Relaxed crystal structures

Sr2Cu3FeO5 (Cmcm), relaxed in r2SCAN+U:
{"group": "Cmcm", "cell": {"a": 5.538, "b": 22.401, "c": 5.486}, "sites": [["Sr", "4c", 0, 0.557, 0.25], ["Sr", "4c", 0, 0.1856, 0.25], ["Cu", "4a", 0, 0, 0], ["Cu", "8g", 0.2438, 0.9028, 0.25], ["Fe", "4c", 0, 0.762, 0.25], ["O", "4c", 0, 0.0574, 0.25], ["O", "4c", 0, 0.4541, 0.25], ["O", "4c", 0, 0.849, 0.25], ["O", "8d", 0.25, 0.25, 0]]}

Sr3Cu4Tc2O9 (Cmme), relaxed in r2SCAN+U:
{"group": "Cmme", "cell": {"a": 5.511, "b": 34.454, "c": 5.703}, "sites": [["Sr", "4g", 0, 0.25, 0.2451], ["Sr", "8m", 0, 0.1382, 0.2445], ["Cu", "4c", 0, 0, 0], ["Cu", "4d", 0, 0, 0.5], ["Cu", "8m", 0, 0.0834, 0.7589], ["Tc", "8m", 0, 0.1932, 0.7496], ["O", "4g", 0, 0.25, 0.6885], ["O", "8j", 0.25, 0.1994, 0], ["O", "8k", 0.25, 0.184, 0.5], ["O", "8m", 0, 0.0327, 0.7487], ["O", "8m", 0, 0.1355, 0.8074]]}

Cu8Fe2O7 (C2), relaxed in r2SCAN+U:
{"group": "C2", "cell": {"a": 10.173, "b": 5.473, "c": 8.785, "beta": 108.47}, "sites": [["Fe", "4c", 0.8513, 0.032, 0.0463], ["Cu", "4c", 0.7994, 0.2251, 0.3639], ["Cu", "4c", 0.0474, 0.9777, 0.3683], ["Cu", "4c", 0.0421, 0.4632, 0.3523], ["Cu", "4c", 0.7903, 0.7255, 0.3167], ["O", "2a", 0, -0.0833, 0], ["O", "4c", 0.7515, 0.7679, 0.0969], ["O", "4c", 0.9237, 0.2141, 0.2466], ["O", "4c", 0.6596, 0.2128, 0.458]]}

Cu24Fe2O15 (C2), relaxed in r2SCAN+U:
{"group": "C2", "cell": {"a": 10.243, "b": 5.663, "c": 18.695, "beta": 88.26}, "sites": [["Fe", "4c", 0.8354, 0.0143, 0.019], ["Cu", "4c", 0.6875, 0.2027, 0.1571], ["Cu", "4c", 0.9334, 0.9613, 0.1607], ["Cu", "4c", 0.9329, 0.4394, 0.1519], ["Cu", "4c", 0.6972, 0.7087, 0.1403], ["Cu", "4c", 0.0091, 0.1921, 0.2834], ["Cu", "4c", 0.26, 0.9415, 0.2843], ["Cu", "4c", 0.2597, 0.4407, 0.2839], ["Cu", "4c", 0.51, 0.1893, 0.2912], ["Cu", "4c", 0.3361, 0.1899, 0.4315], ["Cu", "4c", 0.5865, 0.9397, 0.4316], ["Cu", "4c", 0.5864, 0.4399, 0.4316], ["Cu", "4c", 0.8365, 0.1901, 0.4269], ["O", "2a", 0, 0.9155, 0], ["O", "4c", 0.7273, 0.7492, 0.0422], ["O", "4c", 0.8475, 0.1929, 0.1082], ["O", "4c", 0.5175, 0.1931, 0.1923], ["O", "4c", 0.1754, 0.1901, 0.2406], ["O", "4c", 0.8436, 0.191, 0.3275], ["O", "4c", 0.5021, 0.1898, 0.39], ["O", "4c", 0.1705, 0.1898, 0.4735]]}

Cu4Fe2O5 (C2), relaxed in r2SCAN+U:
{"group": "C2", "cell": {"a": 10.422, "b": 5.324, "c": 11.386, "beta": 98.53}, "sites": [["Fe", "4c", 0.9233, 0.03, 0.1674], ["Fe", "4c", 0.23, 0.0302, 0.0897], ["Cu", "4c", 0.8187, 0.2252, 0.4003], ["Cu", "4c", 0.0665, 0.9806, 0.4031], ["Cu", "4c", 0.0639, 0.4684, 0.3918], ["Cu", "4c", 0.8218, 0.7201, 0.3627], ["O", "4c", 0.0799, 0.9382, 0.1369], ["O", "4c", 0.8253, 0.7461, 0.2001], ["O", "4c", 0.3135, 0.7272, 0.0537], ["O", "4c", 0.9583, 0.219, 0.3143], ["O", "4c", 0.6686, 0.2164, 0.4704]]}

Cu20Fe2O13 (C2), relaxed in r2SCAN+U:
{"group": "C2", "cell": {"a": 10.411, "b": 5.604, "c": 32.318, "beta": 99.07}, "sites": [["Fe", "4c", 0.9249, 0.02, 0.0566], ["Fe", "4c", 0.2385, 0.0224, 0.0309], ["Cu", "4c", 0.8195, 0.2137, 0.1359], ["Cu", "4c", 0.0674, 0.9756, 0.1385], ["Cu", "4c", 0.063, 0.4527, 0.1331], ["Cu", "4c", 0.8302, 0.7116, 0.1257], ["Cu", "4c", 0.1848, 0.2068, 0.2092], ["Cu", "4c", 0.4358, 0.9567, 0.21], ["Cu", "4c", 0.4357, 0.4556, 0.2096], ["Cu", "4c", 0.6889, 0.2038, 0.2138], ["Cu", "4c", 0.5626, 0.2052, 0.2952], ["Cu", "4c", 0.8129, 0.9551, 0.2953], ["Cu", "4c", 0.8129, 0.4552, 0.2953], ["Cu", "4c", 0.0616, 0.2052, 0.2932], ["Cu", "4c", 0.9374, 0.2049, 0.376], ["Cu", "4c", 0.1872, 0.955, 0.376], ["Cu", "4c", 0.1871, 0.4547, 0.376], ["Cu", "4c", 0.4379, 0.2049, 0.3772], ["Cu", "4c", 0.3126, 0.2048, 0.4593], ["Cu", "4c", 0.5628, 0.9547, 0.4593], ["Cu", "4c", 0.5628, 0.4549, 0.4593], ["Cu", "4c", 0.8122, 0.2048, 0.4584], ["O", "4c", 0.0843, 0.9505, 0.0462], ["O", "4c", 0.8359, 0.7369, 0.0684], ["O", "4c", 0.309, 0.7167, 0.0192], ["O", "4c", 0.9612, 0.2063, 0.1079], ["O", "4c", 0.6636, 0.206, 0.156], ["O", "4c", 0.3349, 0.2052, 0.1844], ["O", "4c", 0.0362, 0.2061, 0.2349], ["O", "4c", 0.7128, 0.2052, 0.2716], ["O", "4c", 0.4129, 0.2052, 0.319], ["O", "4c", 0.087, 0.2048, 0.3516], ["O", "4c", 0.7875, 0.2049, 0.4002], ["O", "4c", 0.4626, 0.2048, 0.4352], ["O", "4c", 0.1629, 0.2048, 0.4834]]}

Sr2Cu8Fe6O15 (C2), relaxed in r2SCAN+U:
{"group": "C2", "cell": {"a": 9.524, "b": 5.389, "c": 17.121, "beta": 83}, "sites": [["Sr", "4c", -0.0209, 0.578, 0.1183], ["Fe", "4c", 0.8288, 0.1262, 0.0261], ["Fe", "4c", 0.7743, 0.0423, 0.223], ["Fe", "4c", 0.0902, 0.0442, 0.2664], ["Cu", "4c", 0.1794, 0.2276, 0.4292], ["Cu", "4c", 0.9321, 0.9761, 0.4307], ["Cu", "4c", 0.9354, 0.4683, 0.4231], ["Cu", "4c", 0.1898, 0.7307, 0.4048], ["O", "2a", 0, 0.9518, 0], ["O", "4c", 0.6641, 0.9512, 0.013], ["O", "4c", 0.806, 0.2259, 0.1312], ["O", "4c", 0.9422, 0.875, 0.2315], ["O", "4c", 0.6427, 0.8067, 0.2002], ["O", "4c", 0.2141, 0.7939, 0.2968], ["O", "4c", 0.0321, 0.2132, 0.3663], ["O", "4c", 0.3367, 0.2137, 0.4835]]}

Cu4Fe2O5 (C2), relaxed in HSE06:
{"group": "C2", "cell": {"a": 10.515, "b": 5.414, "c": 11.244, "beta": 98.16}, "sites": [["Fe", "4c", 0.9223, 0.03, 0.1669], ["Fe", "4c", 0.2312, 0.0337, 0.089], ["Cu", "4c", 0.8151, 0.2115, 0.3982], ["Cu", "4c", 0.0673, 0.9632, 0.3998], ["Cu", "4c", 0.0639, 0.4545, 0.3895], ["Cu", "4c", 0.8243, 0.7112, 0.3632], ["O", "4c", 0.0787, 0.9616, 0.1333], ["O", "4c", 0.8295, 0.743, 0.1987], ["O", "4c", 0.3083, 0.7254, 0.0573], ["O", "4c", 0.9589, 0.2037, 0.319], ["O", "4c", 0.6656, 0.2017, 0.4673]]}

Cu20Fe2O13 (R-3m), relaxed in r2SCAN+U:
{"group": "R-3m", "cell": {"a": 5.984, "c": 84.405}, "sites": [["Fe", "3a", 0, 0, 0], ["Fe", "9e", 0.5, 0, 0], ["Cu", "6c", 0, 0, 0.3672], ["Cu", "18h", 0.8157, 0.1843, 0.0354], ["Cu", "18h", 0.5078, 0.4922, 0.0604], ["Cu", "6c", 0, 0, 0.0635], ["Cu", "18h", 0.1656, 0.8344, 0.0932], ["Cu", "6c", 0, 0, 0.7589], ["Cu", "18h", 0.8332, 0.1668, 0.1221], ["Cu", "6c", 0, 0, 0.4556], ["Cu", "18h", 0.5001, 0.4999, 0.1519], ["Cu", "6c", 0, 0, 0.1518], ["O", "6c", 0, 0, 0.3458], ["O", "18h", 0.8315, 0.1685, 0.0123], ["O", "6c", 0, 0, 0.0422], ["O", "6c", 0, 0, 0.3888], ["O", "6c", 0, 0, 0.737], ["O", "6c", 0, 0, 0.0854], ["O", "6c", 0, 0, 0.4337], ["O", "6c", 0, 0, 0.7809], ["O", "6c", 0, 0, 0.1299], ["O", "6c", 0, 0, 0.4775], ["O", "6c", 0, 0, 0.8263]]}

Cu20Fe2O13 (C2), relaxed in r2SCAN+U:
{"group": "C2", "cell": {"a": 10.25, "b": 5.635, "c": 16.315, "beta": 100.02}, "sites": [["Fe", "4c", 0.8427, 0.0109, 0.0218], ["Cu", "4c", 0.7481, 0.2032, 0.1822], ["Cu", "4c", 0.9949, 0.9624, 0.1866], ["Cu", "4c", 0.9911, 0.4396, 0.1757], ["Cu", "4c", 0.7506, 0.7071, 0.164], ["Cu", "4c", 0.1174, 0.1918, 0.3313], ["Cu", "4c", 0.3689, 0.9411, 0.3323], ["Cu", "4c", 0.3686, 0.4411, 0.3317], ["Cu", "4c", 0.6207, 0.1893, 0.3375], ["Cu", "2b", 0, 0.6901, 0.5], ["Cu", "4c", 0.75, 0.9399, 0.5], ["Cu", "2b", 0, 0.1903, 0.5], ["O", "2a", 0, 0.9101, 0], ["O", "4c", 0.7433, 0.746, 0.0498], ["O", "4c", 0.8887, 0.193, 0.1248], ["O", "4c", 0.5913, 0.1934, 0.2227], ["O", "4c", 0.2673, 0.1901, 0.2809], ["O", "4c", 0.9695, 0.1909, 0.3837], ["O", "4c", 0.6498, 0.1899, 0.4522]]}
